Relaxed structures from a DFT study of gaseous (SiH3)2O; name: disiloxane

They can include metastable forms and fragments. An ion may have rearranged or come apart. Learned potentials proposed many of the starting structures.

The neutral form of SiH3(OSiH3) (6 H, 1 O and 2 Si atoms, singlet), relaxed in ωB97X-D3(BJ):
9
pbc="F F F"
Si 0.858 0.839 -0.976
H 1.66 -0.191 -1.683
H 1.693 1.459 0.083
H 0.42 1.874 -1.938
Si -0.933 -0.815 0.927
O -0.473 0.155 -0.311
H -0.535 -2.217 0.65
H -2.404 -0.734 1.062
H -0.287 -0.37 2.187

The cation of SiH3(OSiH3) (6 H, 1 O and 2 Si atoms, charge +1, doublet), relaxed in ωB97X-D3(BJ):
9
pbc="F F F"
Si 0.845 0.799 -1.142
H 1.848 -0.226 -1.47
H 1.296 1.607 0.113
H 0.337 1.711 -2.174
Si -0.893 -0.864 1.052
O -0.366 0.249 -0.17
H 0.296 -1.619 1.475
H -1.852 -1.64 0.235
H -1.511 -0.017 2.082
